Relaxed structures from a DFT study of Mn on Al's site at the antiphase boundary on (112) in RuAl (Pm-3m)

They can include metastable forms and reference structures, such as a clean host or a free molecule. Learned potentials proposed many of the starting structures, and made any amorphous part.

A guest at one site (Al79MnRu80, net moment 1.8 μB), relaxed in r2SCAN:
160
Lattice="8.4377 0 0 0 10.334 0 0 -1.3438 24.4593" pbc="T T T"
Al 2.11 1.1 0.574
Al 6.327 1.1 0.574
Ru 2.099 3.688 0.581
Ru 6.338 3.688 0.581
Al 2.11 6.266 0.575
Al 6.328 6.266 0.575
Ru 2.106 8.848 0.58
Ru 6.332 8.848 0.58
Ru 0 1.977 1.793
Ru 4.219 1.971 1.783
Mn 0 4.547 1.792
Al 4.219 4.547 1.79
Ru 0 7.116 1.793
Ru 4.219 7.124 1.801
Al 0 9.714 1.79
Al 4.219 9.714 1.79
Ru 2.106 0.244 3.007
Ru 6.332 0.244 3.007
Al 2.11 2.826 3.01
Al 6.327 2.826 3.01
Ru 2.1 5.405 3.005
Ru 6.338 5.405 3.005
Al 2.11 7.992 3.011
Al 6.327 7.992 3.011
Al 0 1.105 4.226
Al 4.219 1.112 4.223
Ru 0 3.691 4.217
Ru 4.219 3.7 4.222
Al 0 6.27 4.222
Al 4.219 6.286 4.24
Ru 0 8.85 4.222
Ru 4.219 8.86 4.226
Ru 2.105 1.977 5.444
Ru 6.333 1.977 5.444
Al 2.11 4.557 5.446
Al 6.327 4.557 5.446
Ru 2.106 7.138 5.443
Ru 6.332 7.138 5.443
Al 2.108 9.726 5.443
Al 6.33 9.726 5.443
Ru 0 0.255 6.657
Ru 4.219 0.259 6.654
Al 0 2.826 6.686
Al 4.219 2.835 6.665
Ru 0 5.418 6.651
Ru 4.219 5.424 6.658
Al 0 8.002 6.672
Al 4.219 8.001 6.669
Al 2.11 1.098 7.896
Al 6.328 1.098 7.896
Ru 2.11 3.694 7.874
Ru 6.327 3.694 7.874
Al 2.108 6.265 7.895
Al 6.329 6.265 7.895
Ru 2.11 8.859 7.872
Ru 6.328 8.859 7.872
Ru 0 1.967 9.129
Ru 4.219 1.97 9.124
Al 0 4.558 9.057
Al 4.219 4.559 9.057
Ru 0 7.135 9.124
Ru 4.219 7.137 9.124
Al 0 9.724 9.056
Al 4.219 9.726 9.055
Al 2.11 7.917 10.25
Al 6.328 7.917 10.25
Al 2.11 2.75 10.251
Al 6.328 2.75 10.251
Ru 2.109 0.169 10.457
Ru 6.328 0.169 10.457
Ru 2.109 5.336 10.457
Ru 6.328 5.336 10.457
Al 0 1.097 11.454
Al 4.219 1.101 11.45
Al 0 6.265 11.451
Al 4.219 6.269 11.451
Ru 0 3.685 11.553
Ru 4.219 3.689 11.554
Ru 0 8.855 11.552
Ru 4.219 8.856 11.554
Ru 2.109 4.062 12.838
Ru 6.329 4.062 12.838
Ru 2.109 9.229 12.836
Ru 6.328 9.229 12.836
Al 2.11 1.483 12.94
Al 6.328 1.483 12.94
Al 2.109 6.65 12.939
Al 6.329 6.65 12.939
Ru 0 2.414 13.935
Ru 4.219 2.414 13.934
Ru 0 7.582 13.933
Ru 4.219 7.581 13.934
Al 0 -0.168 14.141
Al 4.219 -0.168 14.14
Al 0 5 14.14
Al 4.219 5 14.139
Ru 2.11 0.613 15.267
Ru 6.328 0.613 15.267
Al 2.109 3.191 15.334
Al 6.329 3.191 15.334
Ru 2.11 5.78 15.266
Ru 6.328 5.78 15.266
Al 2.109 8.358 15.333
Al 6.329 8.358 15.333
Al 0 1.485 16.494
Al 4.219 1.485 16.494
Ru 0 4.057 16.519
Ru 4.219 4.056 16.516
Al 0 6.655 16.49
Al 4.219 6.652 16.494
Ru 0 9.224 16.517
Ru 4.219 9.223 16.518
Al 2.11 -0.251 17.72
Al 6.328 -0.251 17.72
Ru 2.109 2.325 17.735
Ru 6.328 2.325 17.735
Al 2.111 4.915 17.719
Al 6.327 4.915 17.719
Ru 2.109 7.493 17.734
Ru 6.328 7.493 17.734
Ru 0 0.611 18.945
Ru 4.219 0.61 18.946
Al 0 3.193 18.947
Al 4.219 3.193 18.944
Ru 0 5.779 18.937
Ru 4.219 5.777 18.946
Al 0 8.362 18.945
Al 4.219 8.359 18.947
Ru 2.11 -1.103 20.166
Ru 6.328 -1.103 20.166
Al 2.107 1.479 20.167
Al 6.33 1.479 20.167
Ru 2.111 4.064 20.164
Ru 6.327 4.064 20.164
Al 2.109 6.645 20.165
Al 6.329 6.645 20.165
Al 0 -0.238 21.38
Al 4.219 -0.239 21.383
Ru 4.219 2.344 21.377
Ru 0 2.351 21.387
Al 0 4.935 21.365
Al 4.219 4.927 21.386
Ru 0 7.515 21.38
Ru 4.219 7.509 21.383
Ru 2.107 0.623 22.601
Ru 6.331 0.623 22.601
Al 2.111 3.204 22.6
Al 6.327 3.204 22.6
Ru 2.105 5.784 22.599
Ru 6.333 5.784 22.599
Al 2.108 8.37 22.605
Al 6.329 8.37 22.605
Ru 0 -1.097 23.819
Ru 4.219 -1.107 23.815
Al 0 1.485 23.821
Al 4.219 1.47 23.802
Ru 0 4.063 23.824
Ru 4.219 4.055 23.819
Al 4.219 6.645 23.82
Al 0 6.651 23.817

A guest at one site (Al79MnRu80, net moment 2.5 μB), relaxed in r2SCAN:
160
Lattice="8.4377 0 0 0 10.334 0 0 -1.3438 24.4593" pbc="T T T"
Al 2.109 1.098 0.573
Al 6.328 1.098 0.573
Ru 2.11 3.682 0.575
Ru 6.328 3.682 0.575
Al 2.11 6.265 0.573
Al 6.328 6.265 0.573
Ru 2.109 8.848 0.576
Ru 6.328 8.848 0.576
Ru 0 1.954 1.791
Ru 4.219 1.954 1.791
Al 0 4.538 1.787
Al 4.219 4.538 1.788
Ru 0 7.12 1.792
Ru 4.219 7.12 1.793
Al 0 9.704 1.79
Al 4.219 9.704 1.788
Ru 2.11 0.225 3.008
Ru 6.328 0.225 3.008
Al 2.109 2.808 3.008
Al 6.328 2.808 3.008
Ru 2.109 5.392 3.009
Ru 6.329 5.392 3.009
Al 2.109 7.976 3.01
Al 6.328 7.976 3.01
Al 0 1.087 4.225
Al 4.219 1.086 4.223
Ru 0 3.669 4.221
Ru 4.219 3.668 4.223
Al 0 6.255 4.228
Al 4.219 6.252 4.226
Ru 0 8.837 4.225
Ru 4.219 8.835 4.224
Ru 2.11 1.948 5.441
Ru 6.327 1.948 5.441
Al 2.109 4.528 5.448
Al 6.328 4.528 5.448
Ru 2.11 7.113 5.444
Ru 6.328 7.113 5.444
Al 2.107 9.698 5.445
Al 6.33 9.698 5.445
Ru 0 0.232 6.659
Ru 4.219 0.224 6.652
Al 0 2.803 6.662
Al 4.219 2.801 6.673
Ru 0 5.389 6.657
Ru 4.219 5.386 6.654
Al 0 7.966 6.668
Al 4.219 7.965 6.666
Al 2.111 1.061 7.881
Al 6.327 1.061 7.881
Ru 2.102 3.647 7.882
Ru 6.336 3.647 7.882
Al 2.108 6.22 7.889
Al 6.33 6.22 7.889
Ru 2.111 8.82 7.871
Ru 6.327 8.82 7.871
Al 4.219 4.508 9.05
Al 0 9.667 9.04
Al 4.219 9.672 9.042
Ru 4.219 1.918 9.13
Al 0 4.504 9.057
Ru 0 7.079 9.128
Ru 4.219 7.081 9.117
Ru 0 1.896 9.165
Al 2.117 7.867 10.233
Al 6.321 7.867 10.233
Al 2.112 2.702 10.258
Al 6.326 2.702 10.258
Ru 2.093 0.115 10.422
Ru 6.345 0.115 10.422
Ru 2.109 5.285 10.446
Ru 6.328 5.285 10.446
Mn 0 0.995 11.541
Al 4.219 1.032 11.457
Al 0 6.17 11.46
Al 4.219 6.212 11.452
Ru 0 8.782 11.516
Ru 4.219 8.811 11.535
Ru 0 3.57 11.572
Ru 4.219 3.643 11.555
Ru 2.108 4.116 12.846
Ru 6.329 4.116 12.846
Ru 2.1 9.315 12.812
Ru 6.338 9.315 12.812
Al 2.091 1.563 12.94
Al 6.347 1.563 12.94
Al 2.106 6.727 12.93
Al 6.332 6.727 12.93
Ru 4.219 2.451 13.943
Ru 0 7.635 13.934
Ru 4.219 7.63 13.937
Ru 0 2.479 13.996
Al 0 -0.117 14.145
Al 4.219 -0.128 14.145
Al 0 5.047 14.152
Al 4.219 5.038 14.15
Ru 2.109 0.666 15.271
Ru 6.328 0.666 15.271
Al 2.116 3.244 15.346
Al 6.322 3.244 15.346
Ru 2.111 5.837 15.263
Ru 6.327 5.837 15.263
Al 2.108 8.413 15.327
Al 6.329 8.413 15.327
Al 0 1.522 16.515
Al 4.219 1.522 16.5
Ru 0 4.102 16.522
Ru 4.219 4.097 16.521
Al 0 6.696 16.495
Al 4.219 6.691 16.497
Ru 0 9.263 16.515
Ru 4.219 9.259 16.514
Al 2.109 -0.215 17.721
Al 6.329 -0.215 17.721
Ru 2.111 2.362 17.739
Ru 6.326 2.362 17.739
Al 2.11 4.954 17.72
Al 6.328 4.954 17.72
Ru 2.109 7.529 17.733
Ru 6.329 7.529 17.733
Ru 4.219 0.637 18.947
Al 0 3.221 18.946
Al 4.219 3.222 18.949
Ru 0 5.806 18.947
Ru 4.219 5.806 18.947
Al 0 8.389 18.944
Al 4.219 8.388 18.945
Ru 0 0.637 18.952
Ru 2.109 -1.082 20.167
Ru 6.329 -1.082 20.167
Al 2.11 1.5 20.166
Al 6.328 1.5 20.166
Ru 2.109 4.087 20.166
Ru 6.329 4.087 20.166
Al 2.11 6.668 20.164
Al 6.328 6.668 20.164
Al 0 -0.224 21.384
Al 4.219 -0.224 21.38
Ru 0 2.361 21.382
Ru 4.219 2.36 21.382
Al 0 4.944 21.381
Al 4.219 4.944 21.381
Ru 0 7.527 21.382
Ru 4.219 7.527 21.382
Ru 2.11 0.632 22.599
Ru 6.328 0.632 22.599
Al 2.109 3.215 22.601
Al 6.328 3.215 22.601
Ru 2.109 5.799 22.598
Ru 6.329 5.799 22.598
Al 2.109 8.382 22.602
Al 6.329 8.382 22.602
Ru 0 -1.097 23.816
Ru 4.219 -1.097 23.814
Al 0 1.486 23.816
Al 4.219 1.487 23.817
Ru 0 4.07 23.814
Ru 4.219 4.071 23.814
Al 0 6.653 23.818
Al 4.219 6.653 23.817

A guest at one site (Al79MnRu80, net moment 2.8 μB), relaxed in r2SCAN:
160
Lattice="8.4377 0 0 0 10.334 0 0 -1.3438 24.4593" pbc="T T T"
Al 2.109 1.099 0.575
Al 6.328 1.099 0.573
Ru 2.109 3.683 0.576
Ru 6.328 3.682 0.576
Al 2.109 6.267 0.574
Al 6.328 6.266 0.575
Ru 2.109 8.849 0.577
Ru 6.328 8.849 0.577
Ru 0 1.959 1.792
Ru 4.219 1.959 1.792
Al 0 4.543 1.79
Al 4.219 4.543 1.79
Ru 0 7.126 1.794
Ru 4.219 7.126 1.794
Al 0 9.71 1.791
Al 4.219 9.71 1.791
Ru 2.109 0.236 3.012
Ru 6.328 0.234 3.009
Al 2.109 2.818 3.012
Al 6.328 2.818 3.012
Ru 2.109 5.402 3.01
Ru 6.328 5.402 3.011
Al 2.109 7.986 3.013
Al 6.328 7.985 3.013
Al 0 1.098 4.227
Al 4.218 1.098 4.227
Ru 0 3.68 4.226
Ru 4.219 3.68 4.226
Al 0 6.264 4.23
Al 4.219 6.264 4.23
Ru 0 8.847 4.228
Ru 4.219 8.847 4.228
Ru 6.328 1.963 5.445
Al 2.109 4.546 5.447
Ru 2.109 7.129 5.449
Ru 6.328 7.126 5.448
Al 2.109 9.711 5.447
Al 6.328 9.713 5.445
Ru 2.109 1.967 5.451
Al 6.328 4.548 5.45
Ru 0 0.243 6.657
Ru 4.218 0.243 6.657
Al 0.004 2.822 6.666
Al 4.215 2.822 6.666
Ru 0.007 5.402 6.663
Ru 4.212 5.402 6.663
Al 0.001 7.983 6.673
Al 4.218 7.983 6.673
Al 2.109 1.079 7.892
Al 6.328 1.072 7.884
Ru 2.109 3.658 7.932
Ru 6.328 3.667 7.876
Al 2.109 6.247 7.896
Al 6.328 6.246 7.896
Ru 2.109 8.843 7.881
Ru 6.328 8.839 7.872
Ru 0.006 1.952 9.112
Ru 4.213 1.952 9.112
Al 4.227 4.542 9.063
Al 8.429 4.542 9.063
Ru 0.001 7.117 9.129
Ru 4.218 7.117 9.129
Al 4.224 9.705 9.051
Al 8.432 9.705 9.051
Al 6.328 2.736 10.24
Al 6.328 7.906 10.249
Mn 2.109 2.725 10.327
Al 2.109 7.896 10.254
Ru 2.109 0.156 10.429
Ru 6.328 0.163 10.446
Ru 2.109 5.303 10.453
Ru 6.328 5.324 10.458
Al 0.006 1.087 11.443
Al 4.213 1.087 11.443
Ru 4.229 3.668 11.54
Ru 8.428 3.668 11.54
Al 0.003 6.246 11.458
Al 4.216 6.246 11.458
Ru 4.22 8.847 11.548
Ru 8.436 8.847 11.548
Ru 2.109 4.079 12.842
Ru 2.109 9.254 12.823
Ru 6.328 9.25 12.834
Al 2.109 1.521 12.923
Al 6.328 1.514 12.933
Ru 6.328 4.097 12.852
Al 2.109 6.662 12.945
Al 6.328 6.678 12.941
Ru 4.22 2.435 13.935
Ru 8.437 2.435 13.935
Ru 0.004 7.602 13.936
Ru 4.215 7.602 13.936
Al 0 -0.148 14.135
Al 4.219 -0.148 14.135
Al 0.008 5.018 14.137
Al 4.211 5.018 14.137
Ru 2.109 0.633 15.255
Ru 6.328 0.63 15.263
Al 2.109 3.21 15.336
Al 6.328 3.207 15.335
Ru 2.109 5.806 15.277
Ru 6.328 5.797 15.265
Al 2.109 8.381 15.332
Al 6.328 8.376 15.333
Al 0.001 1.5 16.492
Al 4.218 1.5 16.492
Ru 0 4.072 16.516
Ru 4.219 4.072 16.516
Al 4.222 6.668 16.494
Al 8.435 6.668 16.494
Ru 0.001 9.239 16.514
Ru 4.218 9.239 16.514
Al 2.109 -0.236 17.715
Al 6.328 -0.238 17.718
Ru 2.109 2.339 17.733
Ru 6.328 2.338 17.733
Al 2.109 4.927 17.722
Al 6.328 4.929 17.719
Ru 2.109 7.508 17.735
Ru 6.328 7.508 17.735
Ru 0 0.621 18.943
Ru 4.219 0.621 18.943
Al 0 3.204 18.943
Al 4.219 3.204 18.943
Ru 0 5.789 18.944
Ru 4.219 5.789 18.944
Al 0.001 8.372 18.943
Al 4.218 8.372 18.943
Ru 2.109 -1.095 20.164
Ru 6.328 -1.096 20.165
Al 2.109 1.486 20.163
Al 6.328 1.486 20.163
Ru 2.109 4.071 20.165
Ru 6.328 4.071 20.164
Al 2.109 6.653 20.165
Al 6.328 6.652 20.165
Al 0 -0.234 21.379
Al 4.219 -0.234 21.379
Ru 0 2.349 21.38
Ru 4.219 2.349 21.38
Al 0 4.933 21.38
Al 4.219 4.933 21.38
Ru 0 7.516 21.38
Ru 4.219 7.516 21.38
Ru 2.109 0.624 22.598
Ru 6.328 0.624 22.597
Al 2.109 3.207 22.601
Al 6.328 3.207 22.601
Ru 2.109 5.791 22.598
Ru 6.328 5.791 22.598
Al 2.109 8.374 22.601
Al 6.328 8.374 22.602
Ru 0 -1.1 23.815
Ru 4.218 -1.1 23.815
Al 0 1.483 23.816
Al 4.219 1.483 23.816
Ru 0 4.067 23.815
Ru 4.219 4.067 23.815
Al 0 6.65 23.817
Al 4.219 6.65 23.817

A guest at one site (Al79MnRu80, net moment 2.4 μB), relaxed in r2SCAN:
160
Lattice="8.4377 0 0 0 10.334 0 0 -1.3438 24.4593" pbc="T T T"
Al 2.109 1.1 0.575
Al 6.328 1.1 0.575
Ru 2.109 3.683 0.577
Ru 6.328 3.683 0.577
Al 2.111 6.267 0.574
Al 6.327 6.267 0.574
Ru 2.109 8.851 0.576
Ru 6.328 8.851 0.576
Ru 0 1.965 1.794
Ru 4.219 1.964 1.793
Al 0 4.548 1.791
Al 4.219 4.548 1.79
Ru 0 7.133 1.787
Ru 4.219 7.131 1.795
Al 0 9.716 1.791
Al 4.219 9.715 1.792
Ru 2.11 0.242 3.012
Ru 6.328 0.242 3.012
Al 2.109 2.825 3.015
Al 6.329 2.825 3.015
Ru 2.111 5.409 3.01
Ru 6.327 5.409 3.01
Al 2.108 7.991 3.014
Al 6.329 7.991 3.014
Al 0 1.109 4.226
Al 4.219 1.108 4.228
Ru 0 3.696 4.231
Ru 4.219 3.69 4.225
Al 0 6.282 4.212
Al 4.219 6.276 4.233
Ru 0 8.86 4.227
Ru 4.219 8.855 4.227
Al 2.109 4.557 5.447
Al 6.328 4.557 5.447
Al 2.111 9.722 5.45
Al 6.327 9.722 5.45
Ru 2.108 1.975 5.451
Ru 6.33 1.975 5.451
Ru 2.103 7.134 5.451
Ru 6.335 7.134 5.451
Ru 0 0.262 6.66
Ru 4.219 0.255 6.66
Al 0 2.838 6.671
Al 4.219 2.826 6.656
Ru 0 5.423 6.674
Ru 4.219 5.412 6.662
Al 0 8.006 6.67
Al 4.219 7.999 6.67
Al 2.111 1.098 7.899
Al 6.326 1.098 7.899
Ru 2.095 3.699 7.883
Ru 6.343 3.699 7.883
Al 2.114 6.268 7.902
Al 6.324 6.268 7.902
Ru 2.107 8.86 7.879
Ru 6.331 8.86 7.879
Ru 0 1.977 9.118
Ru 4.219 1.987 9.119
Mn 0 4.561 9.057
Al 4.219 4.565 9.057
Ru 0 7.13 9.123
Ru 4.219 7.143 9.131
Al 0 9.731 9.056
Al 4.219 9.734 9.057
Al 2.102 2.759 10.258
Al 6.335 2.759 10.258
Al 2.109 7.923 10.255
Al 6.329 7.923 10.255
Ru 2.107 0.177 10.456
Ru 6.33 0.177 10.456
Ru 2.112 5.342 10.453
Ru 6.326 5.342 10.453
Al 4.219 1.115 11.447
Al 0 6.266 11.448
Al 0 1.107 11.451
Al 4.219 6.288 11.459
Ru 0 8.858 11.547
Ru 0 3.7 11.553
Ru 4.219 3.707 11.554
Ru 4.219 8.87 11.552
Ru 2.109 4.057 12.836
Ru 6.328 4.057 12.836
Ru 2.109 9.227 12.836
Ru 6.329 9.227 12.836
Al 2.108 1.478 12.94
Al 6.33 1.478 12.94
Al 2.108 6.646 12.937
Al 6.33 6.646 12.937
Ru 0 2.407 13.937
Ru 4.219 2.412 13.928
Ru 0 7.578 13.929
Ru 4.219 7.58 13.931
Al 0 -0.171 14.138
Al 4.219 -0.169 14.136
Al 0 4.994 14.138
Al 4.219 4.999 14.138
Ru 2.111 0.609 15.265
Ru 6.327 0.609 15.265
Al 2.11 3.187 15.333
Al 6.328 3.187 15.333
Ru 2.109 5.776 15.262
Ru 6.328 5.776 15.262
Al 2.109 8.354 15.331
Al 6.329 8.354 15.331
Al 0 1.481 16.493
Al 4.219 1.483 16.493
Ru 0 4.053 16.517
Ru 4.219 4.054 16.515
Al 0 6.649 16.491
Al 4.219 6.65 16.492
Ru 0 9.22 16.515
Ru 4.219 9.221 16.516
Al 2.109 -0.255 17.719
Al 6.329 -0.255 17.719
Ru 2.109 2.323 17.733
Ru 6.329 2.323 17.733
Al 2.11 4.912 17.718
Al 6.328 4.912 17.718
Ru 2.109 7.49 17.732
Ru 6.329 7.49 17.732
Ru 0 0.607 18.944
Ru 4.219 0.607 18.944
Al 0 3.19 18.944
Al 4.219 3.19 18.943
Ru 0 5.775 18.943
Ru 4.219 5.775 18.944
Al 0 8.358 18.943
Al 4.219 8.357 18.943
Ru 2.11 -1.106 20.163
Ru 6.328 -1.106 20.163
Al 2.109 1.476 20.164
Al 6.328 1.476 20.164
Ru 2.109 4.061 20.164
Ru 6.328 4.061 20.164
Al 2.109 6.642 20.164
Al 6.329 6.642 20.164
Al 0 -0.242 21.38
Al 4.219 -0.242 21.38
Ru 0 2.342 21.38
Ru 4.219 2.341 21.379
Al 0 4.926 21.38
Al 4.219 4.925 21.379
Ru 0 7.509 21.379
Ru 4.219 7.508 21.38
Ru 2.109 0.619 22.598
Ru 6.328 0.619 22.598
Al 2.109 3.202 22.601
Al 6.328 3.202 22.601
Ru 2.11 5.786 22.598
Ru 6.328 5.786 22.598
Al 2.109 8.369 22.6
Al 6.329 8.369 22.6
Ru 0 -1.102 23.814
Ru 4.219 -1.102 23.815
Al 0 1.482 23.817
Al 4.219 1.482 23.816
Ru 0 4.066 23.815
Ru 4.219 4.065 23.814
Al 4.219 6.649 23.817
Al 0 6.651 23.814

A guest at one site (Al79MnRu80, net moment 1.9 μB), relaxed in r2SCAN:
160
Lattice="8.4377 0 0 0 10.334 0 0 -1.3438 24.4593" pbc="T T T"
Mn 2.109 1.102 0.575
Al 6.328 1.1 0.574
Ru 2.109 3.671 0.576
Ru 6.328 3.677 0.585
Al 2.109 6.268 0.574
Al 6.328 6.268 0.574
Ru 2.109 8.866 0.576
Ru 6.328 8.858 0.567
Ru 0.009 1.961 1.787
Ru 4.21 1.961 1.787
Al -0.001 4.549 1.79
Al 4.22 4.549 1.79
Ru 0.003 7.134 1.79
Ru 4.216 7.134 1.79
Al -0.001 9.717 1.789
Al 4.22 9.717 1.789
Ru 2.109 0.244 3.002
Ru 6.328 0.252 3.006
Al 2.109 2.821 3.006
Al 6.328 2.836 3.026
Ru 2.109 5.404 3.006
Ru 6.328 5.413 3.01
Al 2.109 7.99 3.01
Al 6.328 7.996 3.009
Al 4.221 1.106 4.226
Al 8.436 1.106 4.226
Ru 0.003 3.685 4.223
Ru 4.215 3.685 4.223
Al 0.001 6.274 4.223
Al 4.218 6.274 4.223
Ru 0.005 8.859 4.224
Ru 4.214 8.859 4.224
Ru 2.109 1.967 5.44
Ru 6.328 1.974 5.449
Al 2.109 4.557 5.447
Al 6.328 4.558 5.444
Ru 2.109 7.136 5.446
Ru 6.328 7.142 5.445
Al 6.328 9.725 5.44
Al 2.109 9.716 5.461
Ru -0.001 0.258 6.657
Ru 4.22 0.258 6.657
Al 0.002 2.835 6.669
Al 4.217 2.835 6.669
Ru 0 5.424 6.656
Ru 4.219 5.424 6.656
Al 0 8.002 6.67
Al 4.218 8.002 6.67
Al 2.109 1.098 7.896
Al 6.328 1.098 7.898
Ru 2.109 3.693 7.873
Ru 6.328 3.694 7.872
Al 2.109 6.264 7.896
Al 6.328 6.266 7.896
Ru 2.109 8.859 7.88
Ru 6.328 8.861 7.873
Ru 0 1.97 9.124
Ru 4.219 1.97 9.124
Al -0.001 4.559 9.056
Al 4.219 4.559 9.056
Ru 0 7.136 9.125
Ru 4.218 7.136 9.125
Al -0.001 9.726 9.057
Al 4.22 9.726 9.057
Al 6.328 7.918 10.25
Al 2.109 2.75 10.25
Al 6.328 2.751 10.251
Al 2.109 7.916 10.254
Ru 2.109 0.169 10.456
Ru 6.328 0.169 10.457
Ru 2.109 5.336 10.457
Ru 6.328 5.337 10.457
Al 0.001 1.1 11.451
Al 4.218 1.1 11.451
Al 0 6.267 11.451
Al 4.219 6.267 11.451
Ru 0 3.688 11.553
Ru 4.219 3.688 11.553
Ru 0 8.855 11.553
Ru 4.219 8.855 11.553
Ru 2.109 4.062 12.837
Ru 6.328 4.062 12.837
Ru 2.109 9.229 12.837
Ru 6.328 9.229 12.838
Al 2.109 1.483 12.94
Al 6.328 1.483 12.939
Al 2.109 6.65 12.94
Al 6.328 6.65 12.94
Ru 0 2.414 13.934
Ru 4.219 2.414 13.934
Ru 0 7.581 13.934
Ru 4.219 7.581 13.934
Al 0 -0.168 14.14
Al 4.219 -0.168 14.14
Al 0 4.999 14.14
Al 4.219 4.999 14.14
Ru 2.109 0.613 15.267
Ru 6.328 0.613 15.266
Al 2.109 3.192 15.331
Al 6.328 3.191 15.334
Ru 2.109 5.78 15.266
Ru 6.328 5.78 15.267
Al 2.109 8.358 15.334
Al 6.328 8.357 15.334
Al 4.22 1.485 16.493
Al 8.437 1.485 16.493
Ru 0 4.056 16.517
Ru 4.219 4.056 16.517
Al 0 6.652 16.494
Al 4.219 6.652 16.494
Ru 0 9.223 16.518
Ru 4.219 9.223 16.518
Al 2.109 -0.252 17.721
Al 6.328 -0.251 17.719
Ru 2.109 2.327 17.728
Ru 6.328 2.326 17.736
Al 2.109 4.916 17.72
Al 6.328 4.915 17.722
Ru 2.109 7.493 17.734
Ru 6.328 7.493 17.736
Ru 4.22 0.611 18.944
Ru 8.437 0.611 18.944
Al 0.001 3.193 18.946
Al 4.218 3.193 18.946
Ru 0 5.778 18.945
Ru 4.219 5.778 18.945
Al 0.002 8.361 18.947
Al 4.217 8.361 18.947
Al 2.109 1.486 20.15
Ru 2.109 -1.097 20.171
Ru 6.328 -1.104 20.162
Al 6.328 1.477 20.17
Ru 2.109 4.068 20.165
Ru 6.328 4.062 20.166
Al 2.109 6.646 20.165
Al 6.328 6.645 20.167
Al 4.22 -0.24 21.38
Al 8.436 -0.24 21.38
Ru 0.005 2.339 21.382
Ru 4.214 2.339 21.382
Al 0.001 4.926 21.384
Al 4.218 4.926 21.384
Ru 0.003 7.513 21.384
Ru 4.216 7.513 21.384
Ru 2.109 0.617 22.607
Ru 6.328 0.609 22.603
Al 2.109 3.205 22.601
Al 6.328 3.198 22.604
Ru 2.109 5.791 22.602
Ru 6.328 5.782 22.599
Al 2.109 8.373 22.605
Al 6.328 8.358 22.587
Ru 0.01 -1.098 23.82
Ru 4.209 -1.098 23.82
Al 0 1.48 23.818
Al 4.219 1.48 23.818
Ru 0.003 4.062 23.818
Ru 4.216 4.062 23.818
Al -0.001 6.648 23.817
Al 4.219 6.648 23.817
